Relaxed structures from a DFT study of P substituting for Si at the coincidence interface of B20 CoSi(001) with Ti-terminated TiN(111)

They can include metastable forms and reference structures, such as a clean host or a free molecule. Learned potentials proposed many of the starting structures, and made any amorphous part.

A periodic cell (Co64PSi63), relaxed in r2SCAN:
128
Lattice="0 8.7648 8.7648 8.7648 0 8.7648 8.7648 8.7648 0" pbc="T T T"
Co 0.641 0.643 0.643
Co 5.017 5.024 0.641
Co 3.744 2.848 1.593
Co 8.126 7.213 1.556
Co 1.591 3.746 2.849
Co 5.903 3.738 2.845
Co 5.937 8.132 2.83
Co 10.324 8.136 2.836
Si 5.082 5.915 2.861
Si 9.452 10.273 2.881
Co 2.847 1.592 3.746
P 3.688 3.689 3.69
Co 2.844 5.904 3.738
Co 7.208 5.933 3.745
Si 8.08 8.081 3.699
Co 7.213 10.32 3.746
Co 5.022 0.64 5.019
Co 0.639 5.018 5.024
Co 4.986 4.987 4.988
Co 9.401 5.021 5.02
Co 5.018 9.402 5.021
Co 9.401 9.407 5.023
Si 5.914 2.861 5.084
Si 5.882 7.253 5.067
Si 10.269 7.26 5.068
Si 10.24 11.631 5.092
Co 3.736 2.845 5.904
Co 8.13 2.83 5.939
Si 2.86 5.083 5.916
Si 7.252 5.066 5.884
Co 3.743 7.209 5.934
Co 8.121 7.211 5.933
Co 12.508 7.217 5.932
Si 7.253 9.447 5.889
Si 11.641 9.456 5.886
Co 8.112 11.594 5.944
Co 5.932 3.744 7.21
Co 10.319 3.745 7.215
Co 1.555 8.127 7.214
Co 5.931 8.122 7.211
Co 10.314 8.131 7.208
Co 14.7 8.131 7.21
Co 5.93 12.509 7.218
Co 10.311 12.507 7.22
Si 5.065 5.883 7.254
Si 9.446 5.889 7.255
Si 5.066 10.27 7.26
Si 9.443 10.271 7.265
Si 13.828 10.277 7.253
Si 9.445 14.655 7.268
Co 7.212 1.556 8.127
Si 8.08 3.698 8.082
Co 2.829 5.938 8.132
Co 7.21 5.932 8.123
Co 11.592 5.943 8.114
Si 3.697 8.081 8.081
Si 8.077 8.078 8.079
Si 12.461 8.087 8.074
Co 2.835 10.325 8.136
Co 7.207 10.315 8.132
Co 11.596 10.323 8.12
Si 8.072 12.462 8.087
Si 12.462 12.462 8.074
Co 7.209 14.701 8.131
Co 5.02 5.019 9.402
Co 9.406 5.022 9.403
Si 5.887 7.254 9.448
Si 10.269 7.264 9.445
Si 14.654 7.267 9.447
Co 5.021 9.403 9.408
Co 9.403 9.405 9.405
Co 13.785 9.408 9.4
Co 9.399 13.786 9.409
Si 10.272 2.88 9.454
Si 5.884 11.643 9.457
Si 10.267 11.641 9.453
Si 14.653 11.642 9.451
Si 10.27 16.027 9.456
Si 11.629 5.091 10.242
Co 8.134 2.836 10.326
Si 7.259 5.068 10.271
Co 3.744 7.214 10.32
Co 8.13 7.208 10.316
Co 12.506 7.22 10.313
Si 7.263 9.444 10.271
Si 2.879 9.454 10.274
Si 11.64 9.453 10.269
Si 16.025 9.455 10.271
Co 8.118 11.597 10.324
Co 12.507 11.595 10.317
Si 7.252 13.829 10.277
Si 11.64 13.832 10.273
Si 9.455 5.885 11.643
Co 5.942 8.114 11.594
Co 10.322 8.119 11.598
Si 5.09 10.241 11.631
Si 9.452 10.269 11.642
Si 13.831 10.272 11.642
Co 10.315 12.508 11.596
Co 14.699 12.508 11.595
Si 13.832 14.65 11.642
Si 9.449 14.654 11.643
Co 7.216 5.931 12.51
Si 8.086 8.073 12.463
Si 12.46 8.074 12.464
Co 7.218 10.312 12.508
Co 11.594 10.316 12.509
Si 8.073 12.463 12.462
Si 12.46 12.461 12.462
Si 16.842 12.463 12.467
Co 11.593 14.7 12.508
Si 12.465 16.843 12.464
Si 10.276 7.253 13.83
Co 9.407 9.4 13.787
Si 10.271 11.642 13.833
Si 14.649 11.641 13.834
Co 13.785 13.786 13.787
Si 14.656 16.021 13.834
Co 8.129 7.21 14.702
Si 7.266 9.446 14.656
Si 11.641 9.451 14.655
Co 12.507 11.594 14.701
Si 11.64 13.834 14.65
Si 16.02 13.833 14.658
Si 9.454 10.271 16.027
Si 13.832 14.657 16.022
Si 12.462 12.466 16.843
Si 16.845 16.846 16.847

A periodic cell (Co72N45PSi71Ti60), relaxed in r2SCAN with the first 54 atoms held:
249
Lattice="8.7644 0 0 -4.3822 13.1466 0 -0.7296 0.1152 23.0593" pbc="T T T"
N 1.45 0.997 18.618
N 7.294 0.954 18.637
N 2.917 3.534 18.581
N 0.014 3.611 18.566
N 5.823 3.569 18.634
N -1.472 6.168 18.585
N 1.44 6.208 18.599
N 4.365 6.162 18.616
N 4.38 0.949 18.683
N -2.945 8.817 18.679
N -0.006 8.824 18.674
N 2.901 8.774 18.662
N -1.475 11.44 18.699
N -4.361 11.509 18.673
N 1.457 11.472 18.734
Ti 2.895 5.268 19.647
Ti -1.435 2.768 19.661
Ti -1.472 7.897 19.737
Ti 2.973 10.552 19.706
Ti 0.004 0.122 19.779
Ti 2.877 0.099 19.753
Ti 4.371 2.693 19.843
Ti 1.453 2.789 19.82
Ti 5.835 5.296 19.815
Ti -0.015 5.352 19.8
Ti 4.337 7.865 19.83
Ti -2.953 10.542 19.849
Ti 1.444 7.903 19.906
Ti -0.01 10.596 19.942
Ti 1.472 13.241 19.915
Co -0.924 4.048 21.729
Co 3.558 4.154 21.725
Si 2.731 1.835 21.796
Si -1.687 6.347 21.818
Si 2.69 6.474 21.803
Si 6.923 1.785 21.872
Co -0.784 8.612 21.863
Co 3.519 8.699 21.856
Co -0.718 12.825 21.891
Co 3.406 12.785 21.879
Si -1.666 10.73 22
Si 2.469 10.727 22.034
Si 1.313 4.169 22.196
Si -3.056 12.839 22.184
Si 5.69 4.057 22.405
Si -3.041 8.518 22.393
Co 0.435 1.923 22.494
Co 0.453 6.366 22.608
Co 4.849 6.366 22.59
Si 1.326 8.508 22.609
Co 4.795 1.92 22.721
Co -3.926 10.729 22.677
Si 1.307 12.811 22.71
Co 0.402 10.696 22.89
Co -1.025 5.255 0.847
Co 3.338 5.263 0.806
Co 3.315 0.84 0.856
Co 7.767 0.88 0.944
Si -0.123 3.106 0.881
Si 4.195 3.128 0.891
Si 4.254 7.52 0.935
Si -0.152 7.5 0.951
Co -1.056 9.616 0.977
Co 3.357 9.652 1.016
Si 4.26 11.872 1.024
Si -0.189 11.889 1.055
Si 1.217 0.92 1.698
Si 1.221 5.292 1.674
Si 5.595 5.3 1.669
Si 5.581 0.93 1.781
Co 2.087 3.05 1.767
Co 6.489 3.06 1.784
Co -2.294 7.442 1.812
Co 2.1 7.439 1.816
Si -3.171 9.689 1.774
Si 1.212 9.674 1.866
Co -2.301 11.829 1.878
Co 2.098 11.834 1.908
Co -0.097 3.987 3.042
Co 4.277 3.99 3.034
Si 3.391 1.75 3.122
Si 7.796 1.757 3.142
Si -0.973 6.116 3.103
Si 3.414 6.121 3.097
Co -0.114 8.35 3.119
Co 4.282 8.364 3.111
Co -0.112 12.766 3.146
Co 4.289 12.769 3.138
Si -0.985 10.51 3.199
Si 3.419 10.522 3.211
Si 2.037 3.938 3.905
Si 6.423 3.941 3.909
Co 1.172 1.796 4.003
Co 5.542 1.795 4.001
Co 1.165 6.178 3.974
Co 5.546 6.176 3.97
Si -2.339 8.319 3.966
Si 2.046 8.318 3.974
Si -2.353 12.708 3.998
Si 2.036 12.709 4.013
Co -3.213 10.565 4.058
Co 1.159 10.566 4.065
Co -1.017 5.261 5.249
Co 3.358 5.26 5.237
Co 3.352 0.881 5.299
Co 7.751 0.884 5.299
Si -0.148 3.119 5.304
Si 4.224 3.116 5.287
Si -0.147 7.504 5.34
Si 4.243 7.51 5.327
Co -1.028 9.647 5.332
Co 3.359 9.65 5.33
Si -0.157 11.884 5.395
Si 4.237 11.89 5.395
Si 1.219 5.316 6.103
Si 5.616 5.303 6.091
Si 1.209 0.93 6.179
Si 5.607 0.922 6.16
Co 2.089 3.06 6.165
Co 6.488 3.052 6.151
Co -2.29 7.455 6.198
Co 2.088 7.473 6.19
Si -3.154 9.705 6.2
Si 1.22 9.71 6.203
Co -2.293 11.837 6.27
Co 2.097 11.842 6.259
Co -0.085 3.997 7.42
Co 4.301 3.989 7.394
Si 3.419 6.148 7.444
Si 3.401 1.748 7.527
Si -0.957 6.137 7.522
Co -0.091 8.38 7.494
Co 4.301 8.387 7.486
Co -4.472 12.777 7.537
Co -0.075 12.766 7.521
Si 7.81 1.761 7.597
Si -0.969 10.527 7.633
Si 3.423 10.54 7.62
Si 6.48 3.945 8.247
Si 2.031 3.945 8.26
Co 1.164 6.204 8.331
Co 5.566 6.151 8.313
Co 5.594 1.807 8.357
Si -2.305 8.307 8.361
Si 2.048 8.332 8.351
Si -2.362 12.7 8.413
Si 2.079 12.726 8.421
Co 1.141 1.845 8.451
Co -3.221 10.563 8.49
Co 1.175 10.576 8.454
Co 3.392 5.251 9.504
Co 3.358 0.872 9.653
Si 4.244 3.115 9.657
Co -0.982 5.214 9.668
Si 4.255 7.474 9.728
Co 3.386 9.594 9.741
Co -0.978 9.569 9.773
Co 7.757 0.884 9.858
Si -0.098 7.421 9.981
Si -0.132 11.888 9.968
Si 4.252 11.78 10.146
Si -0.115 3.111 10.206
P 5.439 5.242 10.323
Si 1.286 5.22 10.364
Si 5.505 1.038 10.501
Co 2.222 3.123 10.475
Co 6.335 3.228 10.464
Co -2.324 7.231 10.479
Co 2.164 7.339 10.495
Si 1.253 9.597 10.54
Si 1.287 0.956 10.565
Si -3.139 9.469 10.554
Co -2.271 11.78 10.634
Co 2.023 11.898 10.632
Ti 2.889 5.326 12.437
Ti 2.899 0.075 12.528
Ti 4.377 2.653 12.453
Ti -0.041 5.37 12.502
Ti 4.366 8.029 12.451
Ti -1.508 8.055 12.527
Ti -0.015 10.626 12.537
Ti -4.401 13.141 12.528
Ti 7.296 2.643 12.574
Ti 1.406 2.673 12.608
Ti 5.882 5.354 12.592
Ti 1.438 8.029 12.62
Ti 2.903 10.578 12.566
Ti -2.947 10.657 12.713
Ti 1.477 13.151 12.7
N 4.374 4.447 13.607
N -0.023 1.78 13.739
N 2.912 1.823 13.681
N 5.827 1.816 13.73
N -1.458 4.412 13.676
N 1.438 4.479 13.663
N -0.033 7.102 13.677
N 2.91 7.099 13.675
N 5.818 7.137 13.686
N -1.481 9.757 13.739
N -0.023 12.35 13.732
N 4.356 9.715 13.756
N 1.448 9.757 13.777
N 2.925 12.31 13.794
N -2.931 12.39 13.777
Ti 1.451 0.952 14.936
Ti 4.36 0.959 14.946
Ti -0.024 3.596 14.922
Ti 2.928 3.591 14.854
Ti 5.819 3.565 14.88
Ti -1.478 6.213 14.889
Ti 1.451 6.204 14.868
Ti 4.354 6.202 14.86
Ti -2.941 8.838 14.941
Ti -0.028 8.846 14.937
Ti 2.914 8.83 14.939
Ti 7.303 0.943 14.957
Ti 1.433 11.449 14.968
Ti -1.448 11.478 14.964
Ti 4.357 11.479 14.993
N 4.369 2.704 16.149
N -0.015 5.347 16.141
N 2.914 5.336 16.123
N 5.823 5.336 16.134
N 1.461 2.714 16.154
N 7.285 2.704 16.155
N -1.478 7.958 16.178
N 1.441 7.966 16.183
N 4.367 7.953 16.17
N -2.929 10.584 16.22
N -0.015 10.583 16.227
N 2.906 10.574 16.214
N -4.391 13.22 16.204
N -1.46 13.213 16.202
N 1.439 13.211 16.215
Ti 0.006 1.825 17.406
Ti 2.913 1.832 17.417
Ti 5.823 1.816 17.422
Ti 1.441 4.445 17.354
Ti 4.391 4.442 17.396
Ti -1.484 4.469 17.397
Ti -0.004 7.081 17.415
Ti 2.904 7.089 17.416
Ti 5.816 7.075 17.419
Ti -2.933 12.326 17.432
Ti -1.468 9.723 17.483
Ti 1.435 9.717 17.484
Ti 4.373 9.707 17.468
Ti 0.004 12.329 17.508
Ti 2.904 12.356 17.473

A periodic cell (Co72N45PSi71Ti60), relaxed in r2SCAN with the first 54 atoms held:
249
Lattice="8.7644 0 0 -4.3822 13.1466 0 -0.7296 0.1152 23.0593" pbc="T T T"
N 1.45 0.997 18.618
N 7.294 0.954 18.637
N 2.917 3.534 18.581
N 0.014 3.611 18.566
N 5.823 3.569 18.634
N -1.472 6.168 18.585
N 1.44 6.208 18.599
N 4.365 6.162 18.616
N 4.38 0.949 18.683
N -2.945 8.817 18.679
N -0.006 8.824 18.674
N 2.901 8.774 18.662
N -1.475 11.44 18.699
N -4.361 11.509 18.673
N 1.457 11.472 18.734
Ti 2.895 5.268 19.647
Ti -1.435 2.768 19.661
Ti -1.472 7.897 19.737
Ti 2.973 10.552 19.706
Ti 0.004 0.122 19.779
Ti 2.877 0.099 19.753
Ti 4.371 2.693 19.843
Ti 1.453 2.789 19.82
Ti 5.835 5.296 19.815
Ti -0.015 5.352 19.8
Ti 4.337 7.865 19.83
Ti -2.953 10.542 19.849
Ti 1.444 7.903 19.906
Ti -0.01 10.596 19.942
Ti 1.472 13.241 19.915
Co -0.924 4.048 21.729
Co 3.558 4.154 21.725
Si 2.731 1.835 21.796
Si -1.687 6.347 21.818
Si 2.69 6.474 21.803
Si 6.923 1.785 21.872
Co -0.784 8.612 21.863
Co 3.519 8.699 21.856
Co -0.718 12.825 21.891
Co 3.406 12.785 21.879
Si -1.666 10.73 22
Si 2.469 10.727 22.034
Si 1.313 4.169 22.196
Si -3.056 12.839 22.184
Si 5.69 4.057 22.405
Si -3.041 8.518 22.393
Co 0.435 1.923 22.494
Co 0.453 6.366 22.608
Co 4.849 6.366 22.59
Si 1.326 8.508 22.609
Co 4.795 1.92 22.721
Co -3.926 10.729 22.677
Si 1.307 12.811 22.71
Co 0.402 10.696 22.89
Co -1.034 5.254 0.848
Co 3.331 5.26 0.806
Co 3.308 0.838 0.856
Co 7.759 0.878 0.945
Si -0.132 3.103 0.88
Si 4.188 3.125 0.89
Si 4.247 7.516 0.935
Si -0.16 7.497 0.951
Co -1.064 9.613 0.976
Co 3.349 9.649 1.017
Si 4.252 11.869 1.024
Si -0.197 11.885 1.054
Si 1.207 0.915 1.698
Si 1.211 5.287 1.674
Si 5.585 5.295 1.67
Si 5.571 0.925 1.781
Co 2.078 3.046 1.765
Co 6.478 3.057 1.784
Co -2.304 7.439 1.812
Co 2.091 7.435 1.815
Si -3.18 9.684 1.775
Si 1.201 9.669 1.866
Co -2.31 11.824 1.877
Co 2.088 11.83 1.908
Co -0.114 3.982 3.041
Co 4.262 3.985 3.034
Si 3.376 1.744 3.122
Si 7.779 1.751 3.142
Si -0.989 6.111 3.105
Si 3.399 6.115 3.099
Co -0.129 8.345 3.119
Co 4.267 8.358 3.111
Co -0.127 12.761 3.145
Co 4.273 12.763 3.138
Si -1 10.504 3.2
Si 3.403 10.515 3.213
Si 2.018 3.931 3.902
Si 6.406 3.934 3.912
Co 1.153 1.788 4
Co 5.527 1.79 4.003
Co 1.147 6.171 3.975
Co 5.529 6.169 3.972
Si -2.357 8.312 3.967
Si 2.028 8.309 3.975
Si -2.37 12.699 3.995
Si 2.018 12.701 4.012
Co -3.23 10.556 4.058
Co 1.143 10.557 4.066
Co 3.332 5.252 5.239
Co 3.332 0.872 5.295
Co 7.727 0.876 5.299
Si -0.176 3.109 5.302
Si 4.206 3.109 5.287
Co -1.039 5.253 5.251
Si -0.171 7.494 5.342
Si 4.22 7.5 5.329
Co -1.048 9.638 5.334
Co 3.336 9.639 5.331
Si -0.177 11.875 5.393
Si 4.214 11.879 5.393
Co 2.064 3.045 6.147
Si 1.188 5.302 6.104
Si 5.593 5.295 6.093
Si 1.184 0.916 6.172
Si 5.584 0.914 6.161
Co 6.463 3.048 6.164
Co -2.31 7.45 6.197
Co 2.056 7.456 6.194
Si -3.179 9.695 6.201
Si 1.196 9.696 6.204
Co -2.317 11.826 6.266
Co 2.075 11.829 6.258
Co -0.122 3.983 7.424
Co 4.272 3.981 7.395
Si 3.389 6.139 7.44
Si 3.377 1.737 7.516
Si -0.994 6.122 7.536
Co -0.121 8.365 7.503
Co 4.271 8.376 7.486
Co -0.102 12.755 7.518
Co 4.263 12.765 7.532
Si 7.772 1.745 7.6
Si -0.996 10.517 7.627
Si 3.395 10.524 7.627
Si 1.997 3.912 8.223
Si 6.442 3.949 8.283
Co 5.53 6.157 8.289
Si 2.023 8.313 8.35
Co 1.109 1.828 8.444
Co 5.561 1.793 8.356
Co 1.119 6.173 8.369
Si -2.34 8.296 8.368
Co 1.151 10.559 8.45
Si -2.392 12.689 8.409
Si 2.051 12.708 8.418
Co -3.252 10.554 8.493
Co 3.285 5.23 9.484
Co 3.32 0.873 9.644
Si 4.208 3.115 9.653
Co -0.971 5.193 9.699
Si 4.234 7.422 9.75
Co -1.014 9.583 9.767
Co 3.358 9.557 9.751
Co 7.726 0.849 9.865
Si -0.148 7.457 9.942
Si -0.165 11.877 9.953
Si -0.153 3.056 10.139
Si 4.223 11.758 10.16
Si 5.377 5.205 10.325
P 1.269 5.22 10.391
Si 5.452 0.999 10.488
Co 2.165 3.147 10.462
Co 6.314 3.152 10.478
Co -2.337 7.232 10.501
Co 2.108 7.303 10.486
Si 1.222 9.59 10.541
Si 1.263 0.951 10.567
Si -3.171 9.458 10.555
Co -2.297 11.778 10.632
Co 1.986 11.88 10.628
Ti 4.393 2.684 12.442
Ti 2.903 5.322 12.4
Ti 2.909 0.079 12.518
Ti -0.006 5.383 12.47
Ti 4.368 8.023 12.454
Ti -1.501 8.058 12.529
Ti -0.01 10.631 12.543
Ti -4.392 13.138 12.534
Ti 1.418 2.66 12.614
Ti 7.313 2.66 12.576
Ti 5.904 5.37 12.648
Ti 1.452 8.036 12.623
Ti 2.908 10.577 12.563
Ti -2.944 10.658 12.711
Ti 1.489 13.161 12.698
N 4.383 4.456 13.621
N -0.016 1.781 13.741
N 2.926 1.827 13.673
N 5.836 1.825 13.722
N -1.432 4.421 13.674
N 1.453 4.479 13.651
N -0.021 7.106 13.673
N 2.918 7.099 13.677
N 5.827 7.15 13.695
N -1.476 9.761 13.74
N -0.015 12.358 13.728
N 4.361 9.717 13.759
N 1.452 9.762 13.777
N 2.931 12.313 13.792
N -2.924 12.39 13.776
Ti 1.458 0.953 14.936
Ti 4.365 0.964 14.941
Ti -0.017 3.604 14.917
Ti 2.937 3.596 14.853
Ti 5.831 3.562 14.885
Ti -1.469 6.212 14.896
Ti 1.46 6.202 14.859
Ti 4.358 6.207 14.865
Ti -2.934 8.838 14.942
Ti 2.918 8.837 14.943
Ti -0.022 8.853 14.939
Ti 7.312 0.947 14.957
Ti -1.443 11.482 14.962
Ti 1.439 11.455 14.966
Ti 4.36 11.482 14.994
N 4.374 2.707 16.147
N -0.006 5.348 16.141
N 2.916 5.337 16.122
N 5.829 5.34 16.14
N 1.467 2.715 16.152
N 7.291 2.707 16.155
N -1.474 7.961 16.179
N 1.445 7.967 16.181
N 4.37 7.957 16.172
N -2.925 10.588 16.221
N -0.012 10.586 16.226
N 2.909 10.577 16.215
N -4.387 13.221 16.204
N -1.455 13.216 16.201
N 1.443 13.214 16.213
Ti 0.008 1.826 17.404
Ti 2.917 1.832 17.416
Ti 5.824 1.817 17.42
Ti 1.444 4.445 17.353
Ti 4.393 4.443 17.395
Ti -1.48 4.47 17.399
Ti -0.002 7.082 17.413
Ti 2.906 7.09 17.415
Ti 5.818 7.078 17.423
Ti -2.931 12.328 17.431
Ti -1.467 9.724 17.484
Ti 1.436 9.718 17.484
Ti 4.375 9.708 17.468
Ti 0.006 12.331 17.506
Ti 2.906 12.356 17.473

A periodic cell (Co72N45PSi71Ti60), relaxed in r2SCAN with the first 54 atoms held:
249
Lattice="8.7644 0 0 -4.3822 13.1466 0 -0.7296 0.1152 23.0593" pbc="T T T"
N 1.45 0.997 18.618
N 7.294 0.954 18.637
N 2.917 3.534 18.581
N 0.014 3.611 18.566
N 5.823 3.569 18.634
N -1.472 6.168 18.585
N 1.44 6.208 18.599
N 4.365 6.162 18.616
N 4.38 0.949 18.683
N -2.945 8.817 18.679
N -0.006 8.824 18.674
N 2.901 8.774 18.662
N -1.475 11.44 18.699
N -4.361 11.509 18.673
N 1.457 11.472 18.734
Ti 2.895 5.268 19.647
Ti -1.435 2.768 19.661
Ti -1.472 7.897 19.737
Ti 2.973 10.552 19.706
Ti 0.004 0.122 19.779
Ti 2.877 0.099 19.753
Ti 4.371 2.693 19.843
Ti 1.453 2.789 19.82
Ti 5.835 5.296 19.815
Ti -0.015 5.352 19.8
Ti 4.337 7.865 19.83
Ti -2.953 10.542 19.849
Ti 1.444 7.903 19.906
Ti -0.01 10.596 19.942
Ti 1.472 13.241 19.915
Co -0.924 4.048 21.729
Co 3.558 4.154 21.725
Si 2.731 1.835 21.796
Si -1.687 6.347 21.818
Si 2.69 6.474 21.803
Si 6.923 1.785 21.872
Co -0.784 8.612 21.863
Co 3.519 8.699 21.856
Co -0.718 12.825 21.891
Co 3.406 12.785 21.879
Si -1.666 10.73 22
Si 2.469 10.727 22.034
Si 1.313 4.169 22.196
Si -3.056 12.839 22.184
Si 5.69 4.057 22.405
Si -3.041 8.518 22.393
Co 0.435 1.923 22.494
Co 0.453 6.366 22.608
Co 4.849 6.366 22.59
Si 1.326 8.508 22.609
Co 4.795 1.92 22.721
Co -3.926 10.729 22.677
Si 1.307 12.811 22.71
Co 0.402 10.696 22.89
Co -1.034 5.251 0.847
Co 3.33 5.257 0.806
Co 3.308 0.836 0.856
Co 7.759 0.876 0.946
Si -0.132 3.101 0.881
Si 4.187 3.122 0.891
Si 4.246 7.513 0.935
Si -0.16 7.494 0.95
Co -1.063 9.611 0.976
Co 3.349 9.648 1.016
Si 4.252 11.867 1.024
Si -0.197 11.884 1.055
Si 1.207 0.912 1.698
Si 1.21 5.282 1.674
Si 5.584 5.29 1.67
Si 5.57 0.922 1.782
Co 2.077 3.042 1.766
Co 6.478 3.053 1.786
Co -2.303 7.434 1.81
Co 2.091 7.43 1.814
Si -3.18 9.681 1.774
Si 1.201 9.666 1.865
Co -2.31 11.821 1.876
Co 2.089 11.827 1.908
Co -0.115 3.975 3.044
Co 4.261 3.978 3.036
Si 3.375 1.739 3.124
Si 7.779 1.746 3.146
Si -0.99 6.104 3.104
Si 3.397 6.109 3.098
Co -0.129 8.339 3.118
Co 4.267 8.353 3.109
Co -0.127 12.757 3.146
Co 4.273 12.759 3.138
Si -1 10.499 3.198
Si 3.403 10.51 3.212
Si 2.016 3.923 3.905
Si 6.404 3.925 3.913
Co 1.153 1.782 4.006
Co 5.526 1.782 4.006
Co 1.146 6.162 3.975
Co 5.528 6.16 3.971
Si -2.357 8.305 3.964
Si 2.028 8.303 3.972
Si -2.37 12.693 3.995
Si 2.019 12.695 4.014
Co -3.23 10.549 4.055
Co 1.144 10.552 4.064
Co 3.33 5.24 5.236
Co 3.33 0.864 5.301
Co 7.728 0.868 5.303
Si -0.177 3.1 5.311
Si 4.2 3.098 5.29
Co -1.04 5.241 5.25
Si -0.17 7.485 5.338
Si 4.22 7.491 5.325
Co -1.048 9.63 5.329
Co 3.338 9.631 5.329
Si -0.174 11.867 5.393
Si 4.213 11.87 5.391
Si 1.186 5.291 6.106
Si 5.589 5.283 6.091
Si 1.183 0.904 6.177
Si 5.583 0.902 6.164
Co 2.057 3.032 6.165
Co 6.462 3.034 6.169
Co -2.312 7.44 6.189
Co 2.06 7.453 6.183
Si -3.178 9.681 6.196
Si 1.199 9.689 6.202
Co -2.315 11.811 6.258
Co 2.078 11.822 6.262
Co -0.127 3.966 7.44
Co 4.268 3.967 7.394
Si 3.385 6.129 7.437
Si 3.369 1.724 7.528
Si -0.997 6.113 7.523
Co -0.12 8.358 7.49
Co 4.274 8.363 7.484
Co -0.104 12.743 7.523
Co 4.266 12.754 7.534
Si 7.776 1.731 7.616
Si -0.993 10.5 7.625
Si 3.395 10.51 7.626
Si 1.985 3.908 8.248
Si 6.429 3.929 8.282
Co 5.53 6.149 8.287
Co 1.119 6.184 8.323
Si 2.021 8.3 8.348
Co 5.558 1.769 8.36
Si -2.336 8.281 8.364
Co 1.151 10.55 8.45
Si -2.386 12.655 8.386
Si 2.065 12.707 8.429
Co 1.104 1.794 8.496
Co -3.251 10.536 8.492
Co 3.306 5.214 9.473
Si 4.215 3.107 9.647
Co 3.276 0.84 9.662
Co -1.028 5.201 9.679
Co 3.359 9.54 9.75
Si 4.232 7.403 9.753
Co -1.01 9.554 9.767
Co 7.783 0.843 9.918
Si -0.171 11.851 9.948
Si -0.134 7.403 9.966
Si -0.168 3.12 10.154
Si 4.213 11.699 10.162
Si 5.372 5.191 10.332
Si 1.241 5.191 10.363
Si 5.444 0.98 10.48
Co 2.18 3.074 10.458
Co 6.308 3.13 10.486
Co -2.34 7.221 10.505
Co 2.119 7.306 10.497
Si 1.22 9.572 10.539
P 1.301 0.995 10.618
Si -3.164 9.442 10.555
Co -2.307 11.776 10.626
Co 1.98 11.877 10.621
Ti 4.395 2.692 12.443
Ti 2.91 5.332 12.414
Ti 2.922 0.082 12.512
Ti -0.033 5.397 12.511
Ti 4.366 8.025 12.455
Ti -1.504 8.062 12.529
Ti -0.007 10.633 12.541
Ti -4.371 13.146 12.498
Ti 1.414 2.693 12.609
Ti 7.308 2.669 12.589
Ti 1.451 8.034 12.624
Ti 2.909 10.58 12.562
Ti 5.898 5.377 12.655
Ti -2.944 10.66 12.706
Ti 1.497 13.167 12.692
N 4.382 4.458 13.629
N -0.009 1.784 13.727
N 2.924 1.832 13.666
N 5.837 1.827 13.723
N -1.441 4.424 13.687
N 1.449 4.491 13.658
N -0.024 7.116 13.684
N 2.917 7.103 13.681
N 5.825 7.155 13.7
N -1.475 9.765 13.739
N -0.011 12.363 13.721
N 4.362 9.722 13.757
N 1.453 9.764 13.775
N 2.94 12.319 13.778
N -2.919 12.397 13.765
Ti 1.459 0.956 14.927
Ti 4.369 0.964 14.94
Ti -0.017 3.607 14.927
Ti 2.935 3.598 14.854
Ti 5.83 3.567 14.889
Ti -1.469 6.215 14.903
Ti 1.46 6.207 14.866
Ti 4.357 6.211 14.871
Ti -2.935 8.843 14.943
Ti 2.919 8.841 14.941
Ti -0.022 8.855 14.938
Ti 7.317 0.948 14.953
Ti -1.442 11.487 14.958
Ti 1.44 11.459 14.96
Ti 4.363 11.488 14.987
N 4.373 2.707 16.148
N 2.916 5.338 16.125
N 5.828 5.342 16.144
N -0.007 5.351 16.146
N 1.467 2.715 16.151
N 7.291 2.707 16.157
N -1.474 7.965 16.181
N 1.445 7.971 16.183
N 4.37 7.961 16.174
N -2.924 10.591 16.218
N -0.01 10.59 16.224
N 2.91 10.581 16.211
N -4.384 13.223 16.199
N -1.455 13.218 16.197
N 1.445 13.216 16.209
Ti 0.009 1.826 17.402
Ti 2.916 1.832 17.415
Ti 5.826 1.817 17.419
Ti 1.444 4.446 17.355
Ti 4.392 4.443 17.397
Ti -1.48 4.47 17.401
Ti -0.002 7.084 17.415
Ti 2.906 7.091 17.416
Ti 5.818 7.079 17.424
Ti -2.931 12.329 17.429
Ti -1.466 9.725 17.483
Ti 1.437 9.72 17.483
Ti 4.375 9.71 17.468
Ti 0.006 12.331 17.505
Ti 2.907 12.357 17.47
